Relaxed structures from a DFT study of the gas-phase protolysis AlH(CH3)2 + CH3OH → AlH(CH3O)(CH3) + CH4

They can include metastable forms and fragments. Learned potentials proposed many of the starting structures.

A free molecule (1 Al, 2 C, 7 H and 1 O atoms, singlet), relaxed in ωB97X-D3(BJ):
11
pbc="F F F"
Al -0.297 -0.201 -0.638
C 0.989 0.113 -2.056
H 1.248 -0.829 -2.57
H 1.922 0.563 -1.682
H 0.573 0.784 -2.828
C -0.564 0.069 2.161
H -1.572 -0.364 2.02
H -0.011 -0.577 2.865
H -0.683 1.059 2.636
O 0.143 0.191 0.952
H -1.748 -0.808 -0.86

The reactants' complex (1 Al, 3 C, 11 H and 1 O atoms, singlet), relaxed in ωB97X-D3(BJ):
16
pbc="F F F"
Al -0.201 -0.536 0.578
C 1.383 -0.628 1.746
H 1.131 -1.116 2.705
H 1.784 0.37 1.998
H 2.212 -1.221 1.316
C -1.598 0.803 0.93
H -2.177 0.531 1.83
H -1.176 1.807 1.116
H -2.333 0.898 0.111
H -0.68 -1.918 -0.103
C -0.014 0.218 -2.287
H -0.17 -0.82 -2.613
H -0.985 0.691 -2.097
H 0.535 0.793 -3.047
O 0.704 0.254 -1.038
H 1.586 -0.126 -1.144
